Relaxed surfaces of NbLi2N8VAl4 (P21)

Miller indices refer to the conventional cell with roughly a = 6.4 Å, b = 5.0 Å, c = 22.3 Å, beta = 90.3°. A slab's termination, or an adsorbate's site, needn't be the most stable one. Unless it was free, the lattice is the bulk crystal's, which may come from another functional.

A (001) slab (16 Al, 8 Li, 32 N, 4 Nb and 4 V atoms), relaxed in r2SCAN with the first 33 atoms held:
64
Lattice="4.9833 0 0 0 6.3725 0 0 0 35.1283" pbc="T T F"
Al 4.815 0.925 12.934
N 2.912 0.951 12.93
N 2.91 4.108 12.918
Al 4.813 4.137 12.929
N 0.418 2.531 13.775
Al 2.325 2.532 13.795
N 0.415 5.716 13.82
Al 2.32 5.713 13.786
N 2.907 2.534 15.594
Al 4.814 2.53 15.586
N 2.906 5.711 15.591
Al 4.813 5.717 15.604
N 0.414 0.942 16.464
Al 2.322 0.936 16.451
N 0.415 4.119 16.461
Al 2.323 4.123 16.469
N 2.907 0.937 18.236
Al 4.812 0.94 18.27
N 2.91 4.121 18.28
Al 4.816 4.12 18.26
N 0.418 2.545 19.138
Al 2.322 2.516 19.126
N 0.421 5.702 19.126
Al 2.323 5.728 19.121
N 2.948 2.383 20.9
Al 4.845 5.711 20.936
N 2.954 5.851 20.895
Al 4.842 2.539 20.952
N 0.561 0.933 21.668
V 2.35 0.926 21.782
N 0.273 4.137 21.893
Li 2.387 4.139 21.869
N 2.85 0.933 23.526
N 3.045 4.092 7.354
Nb 4.91 4.236 7.357
N 2.808 1.183 7.603
Li 4.752 1.018 7.721
N 0.526 2.714 8.181
V 2.42 2.584 8.335
Li 2.468 5.799 8.396
N 0.355 5.673 8.509
N 2.756 2.533 10.18
Li 4.879 2.542 10.17
V 4.844 5.713 10.28
N 3.062 5.713 10.389
N 0.462 0.793 11.145
Al 2.369 0.952 11.104
Al 2.353 4.112 11.108
N 0.457 4.269 11.163
Li 4.926 0.826 23.612
V 4.851 4.095 23.704
N 3.058 4.009 23.789
N 0.455 2.584 24.512
Nb 2.374 2.442 24.605
Li 2.503 5.687 24.599
N 0.315 5.507 24.658
N 2.651 2.403 26.568
Li 0.355 2.54 26.659
Nb 0.476 5.642 26.668
N 2.543 5.829 26.753
Li 3.14 4.098 27.415
N 0.108 4.186 27.593
Nb 3.028 0.976 27.7
N 4.897 0.877 27.764

A (10-1) slab (32 Al, 16 Li, 64 N, 8 Nb and 8 V atoms), relaxed in r2SCAN with the first 44 atoms held:
128
Lattice="4.9833 0 0 0 23.0567 0 0 0 27.0862" pbc="T T F"
N 2.948 5.395 11.346
Al 4.842 5.303 11.482
N 0.358 18.127 11.687
Li 2.437 18.192 11.802
Al 2.322 7.071 11.943
N 0.418 7.052 11.968
Al 4.815 13.463 12.044
N 2.912 13.46 12.07
N 3.07 2.188 12.154
V 4.847 2.251 12.256
N 0.463 15.206 12.394
Al 2.353 15.209 12.54
N 0.273 3.973 12.775
Li 2.387 3.996 12.783
N 2.907 10.472 12.894
Al 4.814 10.481 12.892
Nb 0.545 22.109 12.86
N 2.476 21.97 12.957
N 0.308 0.935 13.372
N 0.418 12.227 13.372
Al 2.325 12.207 13.367
Li 0.069 18.751 13.536
Li 2.56 0.938 13.55
N 2.91 7.462 13.715
Al 4.816 7.482 13.719
N 2.8 18.754 13.714
N 4.967 20.776 14.13
N 0.415 9.217 14.193
Al 2.323 9.208 14.194
Nb 3.036 20.637 14.226
N 2.765 15.716 14.311
Li 4.878 15.693 14.303
Al 4.845 4.48 14.546
N 2.954 4.483 14.692
V 2.355 17.438 14.831
N 0.579 17.501 14.932
N 0.421 6.229 15.016
Al 2.323 6.226 15.042
N 2.91 12.638 15.118
Al 4.813 12.619 15.144
Li 4.929 1.497 15.285
N 2.85 1.562 15.4
Al 2.351 14.386 15.604
N 0.456 14.294 15.74
Li 0.005 20.645 7.433
N 2.911 20.576 7.566
N 4.801 22.674 7.555
N 2.934 9.163 7.685
Nb 3.034 22.45 7.742
Al 4.693 9.29 7.884
N 0.451 10.881 8.152
Al 2.218 10.701 8.287
Li 4.818 17.499 8.273
N 2.798 17.564 8.341
N 2.946 6.152 8.498
Al 4.719 6.238 8.731
V 2.382 19.196 8.69
N 0.563 19.29 8.774
N 0.431 7.902 8.897
Al 2.332 7.887 8.87
N 2.921 14.345 9.043
Li 4.873 3.152 9.208
N 2.851 3.283 9.224
Al 4.68 14.404 9.308
Al 2.355 16.095 9.405
N 2.753 0.07 9.579
N 0.464 16.029 9.564
V 2.354 4.894 9.69
N 0.529 4.98 9.734
Li 0.067 22.999 9.66
Al 4.805 11.355 9.828
N 2.912 11.343 9.873
N 0.427 13.034 10.311
Al 2.321 13.115 10.268
Nb 2.399 1.762 10.385
N 2.953 19.615 10.379
Nb 4.867 19.649 10.516
N 0.461 1.854 10.587
N 2.903 8.342 10.662
Al 4.802 8.348 10.726
Li 2.556 21.555 10.883
N 0.414 10.067 11.147
N 0.259 21.494 11.073
Al 2.319 10.072 11.155
N 3.062 16.348 11.211
V 4.837 16.486 11.252
V 2.345 3.203 15.834
N 0.571 3.341 15.875
N 2.906 9.623 15.939
Al 4.81 9.617 15.931
N 2.751 21.251 16.013
Li 0.064 21.191 16.203
N 0.411 11.348 16.424
Al 2.31 11.341 16.361
N 2.953 17.835 16.499
Nb 2.375 0.04 16.57
N 0.461 0.074 16.707
Nb 4.891 17.927 16.701
Al 4.812 6.574 16.818
N 2.919 6.655 16.776
N 0.42 8.346 17.214
Al 2.314 8.334 17.258
N 3.02 14.709 17.352
V 4.845 14.795 17.396
Li 2.559 19.747 17.426
N 2.955 3.661 17.522
N 0.261 19.619 17.507
Al 4.847 3.594 17.681
Al 2.188 5.285 17.778
N 0.36 16.406 17.862
Li 2.381 16.537 17.878
N 0.429 5.344 18.044
N 2.923 11.788 18.189
Al 4.823 11.802 18.216
N 3.054 0.399 18.312
V 4.874 0.493 18.396
Al 2.227 13.451 18.355
N 0.455 13.537 18.588
N 0.307 2.125 18.745
Li 2.326 2.19 18.814
Al 4.709 8.988 18.799
N 2.943 8.809 18.934
Al 2.201 10.399 19.203
Nb 0.542 20.296 19.344
N 0.442 10.526 19.401
N 2.31 20.072 19.531
N 0.419 22.169 19.52
Li 2.497 22.1 19.653

A (100) slab (32 Al, 16 Li, 64 N, 8 Nb and 8 V atoms), relaxed in r2SCAN:
128
Lattice="4.9833 0 0 0 22.2391 0 0 0 29.0666" pbc="T T F"
N 2.952 6.34 7.393
N 0.443 8.163 7.441
Al 4.731 6.539 7.627
Al 2.195 7.985 7.662
N 4.827 21.747 8.327
Nb 3.06 21.602 8.564
Li 4.878 3.57 8.846
N 2.846 3.665 8.806
V 2.344 5.344 8.847
N 0.529 5.466 8.885
Li 0.027 19.792 8.86
N 2.93 9.019 8.996
Al 4.835 9.072 8.974
N 2.933 19.77 9.003
N 0.446 10.777 9.148
Al 2.198 10.679 9.317
N 2.76 0.594 10.078
Li 0.105 0.489 10.229
Nb 2.404 2.457 10.308
N 2.942 6.259 10.305
N 0.472 2.602 10.501
Al 4.841 6.202 10.548
V 2.406 18.838 10.508
N 0.413 8.024 10.554
Al 2.311 8.018 10.581
Al 4.844 11.732 10.605
Li 4.851 17.069 10.623
N 0.589 18.942 10.562
N 2.94 11.687 10.652
N 2.825 17.172 10.677
N 0.451 13.459 10.769
Al 2.209 13.363 10.939
N 3.074 3.287 11.903
Li 2.595 21.771 11.865
V 4.854 3.411 12.01
N 2.976 19.759 11.985
N 0.268 5.23 12.086
Li 2.391 5.206 12.111
N 2.915 8.923 12.116
Al 4.829 8.941 12.124
Nb 4.895 19.819 12.112
N 0.302 21.747 12.08
N 0.419 10.74 12.2
Al 2.316 10.729 12.239
Al 4.831 14.365 12.244
Al 2.36 16.217 12.195
N 2.936 14.388 12.256
N 0.471 16.131 12.362
N 0.289 2.522 13.473
Nb 0.577 0.575 13.631
Li 2.691 2.55 13.703
Al 4.851 6.19 13.671
N 0.431 8.017 13.657
Al 2.331 8.013 13.705
N 0.371 18.768 13.702
N 2.505 0.489 13.806
N 2.964 6.244 13.788
N 2.913 11.675 13.754
Al 4.825 11.654 13.755
N 0.424 13.444 13.838
Al 2.325 13.496 13.843
N 3.067 16.921 13.81
V 4.854 17.044 13.799
Li 2.48 18.883 13.799
Al 4.816 8.904 15.224
N 2.915 8.956 15.229
Li 4.972 3.516 15.268
V 2.363 5.356 15.268
N 0.575 5.478 15.256
N 0.422 10.725 15.313
Al 2.333 10.746 15.312
N 0.472 16.156 15.278
N 0.013 21.911 15.261
N 2.863 3.632 15.364
N 2.923 14.383 15.409
Al 4.822 14.387 15.362
Al 2.36 16.21 15.396
Li 0.199 19.849 15.363
Nb 3.069 21.825 15.435
N 2.781 19.878 15.594
N 2.963 6.269 16.704
N 0.445 8.011 16.811
Al 2.34 8.035 16.822
Al 4.808 11.671 16.828
Al 4.852 6.183 16.871
N 2.911 11.66 16.866
Al 2.338 13.459 16.943
N 2.793 0.652 16.986
Nb 2.404 2.58 16.955
N 0.423 13.476 16.951
N 2.76 17.17 16.981
Li 4.882 17.194 16.955
N 0.484 2.641 17.081
V 2.362 18.989 17.057
Li 0.104 0.629 17.202
N 0.582 19.113 17.163
Al 4.701 9.037 18.127
N 2.943 8.941 18.298
N 0.333 5.227 18.389
Li 2.359 5.33 18.443
N 0.448 10.713 18.415
N 3.081 3.458 18.505
Al 2.352 10.668 18.461
N 2.905 14.376 18.513
Al 4.803 14.382 18.486
Al 2.349 16.198 18.518
V 4.898 3.562 18.558
N 2.964 19.798 18.565
N 0.451 16.14 18.762
Nb 4.896 19.942 18.758
Li 2.597 21.91 18.837
N 0.268 21.806 18.989
Al 4.69 11.721 19.75
N 2.938 11.622 19.918
N 0.442 2.629 20.064
Al 2.344 13.328 20.093
N 0.439 13.38 20.071
Li 2.518 2.607 20.206
N 3.021 16.934 20.182
V 4.836 17.056 20.219
Li 2.387 18.83 20.22
N 0.355 18.735 20.26
Nb 0.568 0.798 20.503
N 2.336 0.652 20.739
Al 4.687 14.415 21.405
Al 2.24 15.86 21.44
N 2.934 14.236 21.625
N 0.461 16.06 21.674

A (101) slab (32 Al, 16 Li, 64 N, 8 Nb and 8 V atoms), relaxed in r2SCAN:
128
Lattice="4.9833 0 0 0 23.2112 0 0 0 26.7671" pbc="T T F"
N 0.641 18.614 7.072
V 2.383 18.472 7.224
N 0.432 7.514 7.494
Al 2.185 7.412 7.755
Li 4.888 16.894 7.904
N 0.101 21.784 7.937
Li 2.931 21.892 7.935
N 2.949 5.77 7.982
N 2.784 17.011 7.975
Al 4.735 5.995 8.137
N 2.94 19.844 8.19
N 0.429 10.517 8.354
Nb 4.934 19.984 8.361
Al 2.18 10.465 8.548
N 0.085 1.835 8.677
N 2.918 8.796 8.732
Al 4.823 8.828 8.691
Li 3.05 1.971 8.791
N 0.429 13.551 9.112
Nb 0.511 0.165 9.155
N 2.513 0.046 9.34
Al 2.185 13.493 9.322
N 2.922 11.819 9.537
Al 4.825 11.847 9.47
V 2.337 5.261 9.663
N 0.533 5.391 9.674
Al 2.328 16.566 9.72
N 0.443 16.56 9.83
Li 0.011 3.367 9.96
N 2.822 3.635 10.096
N 0.334 19.484 10.222
Al 4.811 14.84 10.266
N 2.917 14.858 10.278
Li 2.488 19.643 10.348
N 0.403 8.317 10.514
Al 2.299 8.304 10.541
N 2.936 6.557 10.803
V 4.832 17.885 10.91
Al 4.832 6.563 11.04
N 3.045 17.765 10.978
N 4.952 22.954 11.035
Nb 3.056 22.904 11.148
N 0.404 11.385 11.291
Al 2.301 11.372 11.336
Li 0.342 21.022 11.578
Al 4.816 9.638 11.747
N 2.901 9.618 11.759
N 2.693 21.058 11.8
Nb 2.373 3.033 11.926
N 0.45 3.198 12.087
N 0.408 14.449 12.053
Al 2.307 14.487 12.059
N 2.651 1.193 12.328
Li 0.309 1.124 12.491
N 2.898 12.729 12.501
Al 4.808 12.715 12.503
N 0.458 17.467 12.577
Al 2.346 17.55 12.719
N 0.268 6.15 12.809
Li 2.366 6.125 12.834
N 3.049 4.283 13.215
Al 4.807 15.811 13.223
V 4.828 4.398 13.291
N 2.907 15.808 13.269
N 0.416 9.23 13.498
Al 2.315 9.227 13.544
V 2.336 20.639 13.476
N 0.557 20.755 13.553
Li 4.858 18.912 13.933
Al 4.837 7.488 14.048
N 2.76 18.888 13.958
N 2.95 7.57 14.19
Li 2.8 0.703 14.276
N 0.406 12.309 14.266
Al 2.316 12.322 14.264
N 0.159 0.633 14.439
N 2.9 10.588 14.715
Al 4.799 10.551 14.708
N 2.941 21.839 14.68
Nb 4.865 22.005 14.841
N 0.201 3.98 14.967
N 0.409 15.42 15.008
Al 2.325 15.4 15.02
Li 2.833 4.015 15.189
Al 4.792 13.666 15.431
N 2.895 13.653 15.476
Nb 0.565 2.134 15.62
N 2.46 2.084 15.732
Al 2.341 18.475 15.727
N 0.553 7.273 15.789
V 2.341 7.152 15.857
N 0.445 18.481 15.964
Al 4.79 16.734 16.226
N 2.894 16.721 16.254
Li 4.98 5.395 16.419
N 2.826 5.554 16.546
N 0.426 10.18 16.489
Al 2.32 10.197 16.501
N 0.331 21.403 16.671
Li 2.503 21.671 16.807
N 2.935 8.477 16.937
Al 4.82 8.472 17.047
N 3.024 19.647 17.093
V 4.828 19.776 17.104
N 0.43 13.219 17.23
Al 2.333 13.191 17.297
N 0.022 1.78 17.427
Al 4.676 11.545 17.445
Nb 3.003 1.661 17.612
N 2.921 11.486 17.656
N 0.426 16.242 18.035
Li 0.558 23.067 17.977
Al 2.331 16.21 18.076
N 2.577 23.203 18.09
Al 4.672 14.573 18.219
Nb 2.442 5.054 18.406
N 2.921 14.521 18.413
N 0.449 5.194 18.577
Al 2.243 19.043 18.63
Li 0.439 3.145 18.832
N 2.593 3.254 18.83
N 0.293 8.026 18.792
N 0.457 19.268 18.785
Li 2.397 8.143 18.863
Al 4.677 17.625 19.012
N 2.923 17.524 19.273
V 4.875 6.566 19.543
N 3.133 6.424 19.695

A (10-2) slab (32 Al, 16 Li, 64 N, 8 Nb and 8 V atoms), relaxed in r2SCAN with the first 46 atoms held:
128
Lattice="4.9833 0 0 0 25.4925 0 0 0 26.7513" pbc="T T F"
N 0.308 2.583 11.081
N 0.414 11.974 11.101
Al 2.322 11.988 11.103
Nb 3.036 24.614 11.101
N 0.273 5.676 11.234
Li 2.387 5.696 11.247
N 0.418 8.857 11.193
Al 2.322 8.882 11.173
Li 2.56 2.543 11.254
N 2.941 21.36 12.614
N 3.052 18.054 12.681
V 4.842 18.15 12.743
N 2.912 15.053 12.837
Al 4.815 15.061 12.812
Nb 4.878 21.369 12.809
N 2.907 11.954 12.915
Al 4.814 11.963 12.916
N 2.618 24.863 12.949
N 2.91 8.835 12.987
Al 4.816 8.853 12.996
Li 0.377 24.762 12.995
Li 4.929 2.667 13.072
Al 4.845 5.74 13.075
N 2.85 2.702 13.2
N 2.954 5.708 13.217
N 0.463 16.669 13.572
N 0.358 19.674 13.59
Al 2.353 16.636 13.715
Li 2.437 19.709 13.717
N 0.418 13.542 13.803
Al 2.325 13.524 13.794
N 0.127 23.006 13.84
Li 2.868 23.107 13.794
N 0.415 10.423 13.874
Al 2.323 10.414 13.873
Nb 2.387 1.008 13.98
V 2.35 4.227 14.046
N 0.421 7.324 13.952
Al 2.323 7.315 13.977
N 0.561 4.323 14.108
N 0.449 1.016 14.175
Li 4.878 16.681 15.542
Li 0.069 19.834 15.535
N 2.91 13.519 15.597
Al 4.813 13.495 15.617
N 2.765 16.701 15.556
N 2.839 2.742 7.305
Li 4.875 2.534 7.372
N 2.933 11.96 7.543
Li 4.837 5.789 7.563
N 2.851 5.942 7.578
N 2.944 8.864 7.575
Al 4.709 8.849 7.846
Al 4.693 12.019 7.759
Li 2.973 0.938 8.107
N 0.033 0.825 8.298
Nb 2.374 4.143 8.344
V 2.341 7.342 8.429
N 0.427 10.433 8.414
Al 2.329 10.421 8.373
N 0.447 13.508 8.409
N 0.512 7.396 8.531
Al 2.214 13.298 8.487
N 0.403 4.172 8.553
Li 0.02 23.01 9.967
N 2.497 0.707 10.126
Nb 0.532 0.875 10.05
Al 4.804 13.534 10.144
N 2.917 16.613 10.098
Li 4.801 19.845 10.056
N 2.807 19.863 10.117
N 2.833 22.926 10.123
N 3.071 4.084 10.185
N 2.949 7.428 10.162
N 2.903 10.433 10.237
N 2.912 13.534 10.19
V 4.827 4.099 10.272
Al 4.824 7.224 10.313
Al 4.801 10.396 10.281
Al 4.676 16.597 10.349
Al 2.358 18.232 10.842
V 2.359 21.366 10.87
N 0.424 15.049 11.036
Al 2.315 15.135 10.994
N 0.461 18.104 11.02
N 0.542 21.419 11.026
N 4.951 24.74 11.031
N 2.905 10.417 15.679
Al 4.81 10.403 15.652
N 2.785 19.75 15.665
N 3.054 0.896 15.795
N 2.961 4.256 15.793
Al 4.817 7.24 15.783
N 2.921 7.337 15.776
Nb 0.445 23.065 15.76
V 4.856 0.973 15.875
Al 4.855 4.144 15.925
N 2.447 22.785 15.983
Al 2.191 5.769 16.428
Al 2.34 15.132 16.436
Al 2.305 11.973 16.491
V 2.402 18.25 16.482
N 0.304 2.46 16.63
Al 2.313 8.848 16.645
N 0.42 8.876 16.612
N 0.408 11.979 16.571
N 0.447 14.991 16.642
N 0.586 18.265 16.609
N 0.355 24.733 16.564
Li 2.329 2.523 16.688
N 0.433 5.762 16.7
Li 2.473 24.767 16.684
Nb 3.004 21.233 16.868
N 4.855 21.405 16.887
N 3.004 15.086 18.244
N 2.973 18.542 18.198
Al 4.707 9.142 18.297
V 4.825 15.161 18.331
Nb 4.911 18.386 18.337
N 2.939 8.946 18.392
N 2.908 12.027 18.384
Al 4.808 12.018 18.409
Al 2.203 13.608 18.9
Al 2.191 10.421 19.029
N 0.336 16.698 19.139
N 0.424 13.66 19.177
Li 2.405 16.789 19.152
N 0.432 10.504 19.256

A (10-3) slab (48 Al, 24 Li, 96 N, 12 Nb and 12 V atoms), relaxed in r2SCAN with the first 84 atoms held:
192
Lattice="4.9833 0 0 0 29.1434 0 0 0 29.7164" pbc="T T F"
N 2.91 16.44 11.938
Al 4.813 16.412 11.953
N 0.127 26.087 12.023
Li 2.868 26.196 11.997
N 0.414 11.661 12.093
Al 2.322 11.675 12.097
Li 4.929 2.149 12.252
N 2.85 2.16 12.384
N 2.765 19.571 12.505
Li 4.878 19.554 12.488
N 0.415 14.712 12.582
Al 2.32 14.74 12.602
Nb 2.387 0.347 12.827
Al 4.845 5.166 12.841
N 0.449 0.319 13.02
N 2.954 5.107 12.974
Al 2.351 17.82 13.116
Li 0.069 22.65 13.082
N 0.456 17.68 13.201
N 2.8 22.578 13.244
N 2.91 8.22 13.345
Al 4.816 8.236 13.357
V 2.35 3.495 13.506
N 0.561 3.577 13.585
V 2.355 20.914 13.702
N 0.579 20.928 13.821
N 2.907 11.295 13.87
Al 4.814 11.304 13.872
N 2.476 25.814 13.914
Nb 0.545 25.98 13.885
Al 2.323 6.54 14.027
N 0.421 6.553 14.004
N 2.912 14.352 14.384
Al 4.815 14.366 14.361
N 0.415 9.61 14.519
Al 2.323 9.601 14.516
Nb 3.036 24.069 14.503
N 4.967 24.235 14.474
N 3.07 29.121 14.568
V 4.847 29.135 14.686
N 3.052 17.328 14.803
V 4.842 17.411 14.882
N 0.418 12.685 15.043
Al 2.325 12.669 15.031
N 0.308 27.471 15.144
N 2.948 3.226 15.187
Al 4.842 3.086 15.273
Li 2.56 27.399 15.306
N 0.463 15.799 15.414
N 2.941 20.587 15.369
Al 2.353 15.74 15.548
Nb 4.878 20.558 15.561
N 2.907 6.193 15.806
Al 4.812 6.165 15.787
N 0.273 1.334 15.884
Li 2.387 1.351 15.901
N 0.358 18.746 16.004
Li 2.437 18.756 16.136
N 2.906 9.244 16.296
Al 4.813 9.231 16.291
Al 2.322 4.494 16.435
Li 0.377 23.853 16.391
N 2.618 23.961 16.365
N 0.418 4.466 16.45
N 2.91 12.321 16.8
Al 4.813 12.293 16.815
N 0.127 21.968 16.886
Li 2.868 22.077 16.86
N 0.414 7.542 16.955
Al 2.322 7.556 16.959
Li 4.929 27.174 17.115
N 2.85 27.184 17.246
Li 4.878 15.435 17.35
N 0.415 10.593 17.445
N 2.765 15.452 17.367
Al 2.32 10.621 17.464
Al 4.845 1.047 17.703
Nb 2.387 25.372 17.689
N 2.954 0.988 17.837
Li 0.069 18.531 17.944
N 0.449 25.343 17.882
Al 2.351 13.701 17.978
N 0.456 13.561 18.063
N 2.8 18.459 18.107
Li 4.893 5.903 7.495
N 2.776 5.969 7.578
Li 4.792 23.805 7.661
N 2.8 23.962 7.786
N 0.42 3.806 8.084
Nb 2.438 4.143 8.099
N 2.911 9.049 8.076
Li 4.976 27.053 8.209
Al 4.693 9.072 8.349
N 0.454 22.032 8.357
N 2.826 27.073 8.353
Al 2.213 22.408 8.531
N 2.412 1.447 8.573
V 2.325 7.403 8.605
N 2.916 12.188 8.602
Nb 0.543 1.571 8.685
N 0.5 7.477 8.688
Al 4.668 12.204 8.809
V 2.354 25.293 8.808
N 0.56 25.299 8.892
Al 2.323 10.558 9.14
N 2.936 15.305 9.108
N 4.937 28.929 9.065
N 0.419 10.534 9.162
Al 4.69 15.307 9.303
Nb 2.987 28.664 9.309
Al 2.343 13.652 9.607
N 0.435 13.632 9.66
N 2.964 18.415 9.658
N 3.102 4.117 9.83
Al 4.719 18.439 9.823
V 4.928 4.093 9.875
N 3.029 21.494 9.877
V 4.844 21.59 9.918
Al 2.366 16.758 10.115
N 0.457 16.746 10.16
N 2.931 7.281 10.299
N 0.343 2.46 10.383
Li 2.502 2.402 10.52
Al 4.825 7.123 10.459
N 0.499 19.946 10.465
N 2.92 24.848 10.476
Al 2.371 19.857 10.63
Nb 4.864 24.754 10.632
N 2.897 10.24 10.95
Al 4.791 10.247 11.021
Li 2.367 5.447 11.088
N 0.334 5.456 11.055
N 0.323 22.944 11.087
N 2.812 28.397 11.216
Li 2.46 22.943 11.323
Li 0.026 28.08 11.445
N 2.901 13.327 11.452
Al 4.789 13.345 11.496
N 0.412 8.543 11.569
Al 2.318 8.563 11.581
N 2.91 4.139 18.201
Al 4.821 4.134 18.235
V 2.34 28.498 18.344
N 0.571 28.604 18.421
V 2.346 16.808 18.608
N 2.903 7.224 18.714
Al 4.807 7.201 18.708
N 0.588 16.815 18.706
Al 2.308 2.441 18.813
N 0.418 2.459 18.825
N 2.469 21.709 18.837
Nb 0.558 21.848 18.812
N 2.923 10.251 19.214
Al 4.814 10.276 19.226
Al 2.306 5.538 19.325
N 0.408 5.542 19.357
N 3.04 24.992 19.44
Nb 3.03 19.918 19.471
N 0.009 20.103 19.453
V 4.854 25.02 19.59
N 3.016 13.232 19.7
N 0.42 8.609 19.849
V 4.849 13.282 19.79
Al 2.313 8.607 19.892
Al 2.24 11.675 20.12
N 0.348 23.332 20.053
N 2.948 28.249 20.058
Li 2.543 23.234 20.183
Al 4.844 28.121 20.196
N 0.466 11.616 20.34
N 2.907 16.408 20.285
Nb 4.876 16.398 20.496
N 2.919 2.152 20.639
N 0.314 26.365 20.591
Al 4.823 2.09 20.702
Li 2.316 26.382 20.672
N 0.373 14.483 20.897
Li 2.357 14.635 20.94
Al 2.176 0.483 20.964
N 0.423 0.423 21.214
N 2.917 5.23 21.151
Al 4.825 5.188 21.219
N 2.525 19.621 21.199
Li 0.485 19.482 21.379
Al 2.18 3.576 21.51
Al 4.704 8.077 21.487
N 2.938 8.294 21.596
N 0.427 3.533 21.688
N 0.356 17.56 21.799
Li 2.393 17.767 21.775
Al 2.204 6.714 22.024
N 0.445 6.627 22.233

A (103) slab (48 Al, 24 Li, 96 N, 12 Nb and 12 V atoms), relaxed in r2SCAN:
192
Lattice="4.9833 0 0 0 29.509 0 0 0 30.6346" pbc="T T F"
Li 2.366 13.679 7.286
N 0.401 13.378 7.36
Li 4.829 15.198 7.81
N 0.453 10.527 7.979
N 2.846 15.429 7.991
Al 2.211 10.622 8.225
V 4.837 12.235 8.435
N 2.986 12.206 8.53
N 0.43 7.53 8.688
Li 2.495 18.981 8.758
N 0.39 19.219 8.823
Al 2.178 7.583 8.897
Al 4.825 9.204 9.13
N 2.927 9.223 9.178
Nb 0.562 20.963 9.232
N 0.431 4.492 9.312
N 2.495 21.116 9.353
Al 2.18 4.552 9.497
V 2.4 15.817 9.508
N 0.535 16.001 9.48
N 0.433 1.419 9.8
N 2.927 6.187 9.827
Al 4.828 6.171 9.756
N 3.003 17.564 10.002
Al 2.183 1.498 10.066
Nb 4.899 17.635 10.084
N 0.465 12.547 10.172
Al 2.335 12.733 10.233
Al 4.827 3.098 10.328
N 2.926 3.139 10.393
Nb 2.42 24.454 10.407
N 0.571 24.666 10.389
N 0.305 27.765 10.449
Li 2.306 27.816 10.366
Li 4.885 14.438 10.699
N 2.768 14.457 10.764
Al 4.843 0.039 10.851
N 0.413 9.607 10.944
N 2.955 0.097 10.963
Al 2.306 9.652 10.982
N 0.004 21.219 11.036
N 3.06 26.098 11.015
Nb 3.039 21.26 11.235
V 4.9 26.292 11.172
Al 4.816 11.346 11.447
N 2.911 11.359 11.474
N 0.411 6.547 11.592
Al 2.303 6.564 11.634
N 2.68 23.096 11.716
Li 0.382 23.092 11.83
Li 2.466 17.895 11.949
N 0.371 17.768 11.982
N 2.906 8.272 12.13
Al 4.818 8.27 12.13
N 0.416 3.466 12.2
Al 2.307 3.483 12.215
Al 2.351 14.799 12.544
Li 0.091 19.635 12.507
N 0.579 0.474 12.608
N 2.776 19.885 12.564
V 2.35 0.369 12.679
N 0.451 14.862 12.72
N 2.91 5.172 12.774
Al 4.822 5.189 12.755
N 0.137 26.446 12.954
Li 2.896 26.622 13.075
N 2.949 1.993 13.192
N 0.414 11.736 13.229
Al 2.32 11.738 13.228
N 3.051 16.423 13.242
V 4.845 16.495 13.163
Al 4.852 2.086 13.346
Li 2.859 23.341 13.688
Li 4.965 28.394 13.718
N 2.907 13.448 13.776
Al 4.806 13.445 13.797
N 0.166 23.339 13.791
N 2.852 28.529 13.774
N 0.413 8.652 13.897
Al 2.315 8.669 13.894
V 2.356 20.075 14.316
N 0.579 20.197 14.332
Nb 0.554 25.135 14.314
N 2.904 10.383 14.434
Al 4.811 10.381 14.431
N 0.42 5.564 14.512
Al 2.32 5.597 14.544
N 2.483 25.161 14.489
N 0.459 16.811 14.857
Al 2.345 16.905 14.91
N 2.947 21.662 14.938
Nb 4.882 21.849 15.001
N 2.905 7.317 15.064
Al 4.81 7.296 15.096
N 0.263 2.426 15.186
Li 2.389 2.483 15.174
N 2.754 18.705 15.449
Al 2.319 13.835 15.539
Li 4.881 18.648 15.46
N 0.413 13.814 15.571
Nb 2.39 28.79 15.634
Al 4.837 4.226 15.725
N 0.455 28.977 15.696
N 2.95 4.32 15.777
Al 4.811 15.534 16.09
N 2.912 15.567 16.122
N 4.974 25.479 16.146
N 0.412 10.748 16.201
Al 2.319 10.75 16.204
N 3.071 0.934 16.303
V 4.848 1.056 16.318
Nb 3.045 25.504 16.321
N 2.904 12.479 16.737
Al 4.807 12.461 16.74
Al 2.315 7.686 16.838
N 2.658 27.301 16.843
N 0.416 7.683 16.858
N 0.361 22.111 16.861
Li 2.473 22.246 16.916
Li 0.368 27.299 16.946
Al 2.36 19.045 17.288
N 0.559 4.708 17.392
N 2.906 9.395 17.406
Al 4.811 9.393 17.407
N 0.457 19.138 17.443
V 2.353 4.636 17.472
Li 0.405 24.017 17.56
N 2.629 24.194 17.681
N 2.942 6.269 17.915
Al 2.331 15.942 17.879
N 0.418 15.959 17.861
N 3.071 20.657 18.026
V 4.841 20.762 17.955
N 0.284 1.246 18.07
Li 2.583 1.496 18.127
Al 4.843 6.332 18.09
Al 4.799 17.648 18.419
N 2.908 17.665 18.434
N 0.415 12.859 18.505
Al 2.326 12.861 18.505
Li 4.957 3.236 18.686
N 2.863 3.363 18.653
Li 2.874 27.548 18.805
N 0.188 27.544 18.918
N 2.903 14.584 19.043
Al 4.795 14.567 19
N 0.419 9.771 19.16
Al 2.324 9.784 19.188
Nb 0.547 29.38 19.4
V 2.409 24.348 19.462
N 0.569 24.542 19.619
N 2.496 29.421 19.599
N 2.904 11.524 19.691
Al 4.798 11.479 19.652
N 0.464 21.034 19.672
Al 2.352 21.092 19.784
N 0.276 6.673 19.87
Li 2.393 6.693 19.936
N 0.435 17.992 20.241
N 2.796 22.874 20.185
N 3.063 25.974 20.246
Nb 4.912 26.186 20.228
Al 2.336 18.033 20.306
Li 4.797 22.824 20.268
Al 4.826 8.398 20.401
N 2.957 8.584 20.463
Nb 2.408 3.496 20.55
N 0.511 3.567 20.633
Al 4.674 19.633 20.569
N 0.436 14.944 20.808
N 2.925 19.712 20.834
Al 2.336 14.959 20.878
V 4.892 5.314 21.126
Al 4.672 16.579 21.137
N 3.026 5.13 21.155
N 0.003 0.015 21.281
N 2.923 16.639 21.323
Nb 3.054 0.168 21.403
N 0.435 11.908 21.457
Al 2.334 11.927 21.504
Al 4.669 13.548 21.738
N 2.881 1.911 21.811
Li 0.003 2.149 21.877
N 2.922 13.601 21.946
N 0.495 8.925 22.105
V 2.345 8.896 22.199
Al 4.703 10.509 22.41
N 0.355 5.702 22.644
N 2.944 10.604 22.656
Li 2.337 5.933 22.825
Li 4.858 7.452 23.348
N 2.893 7.753 23.274
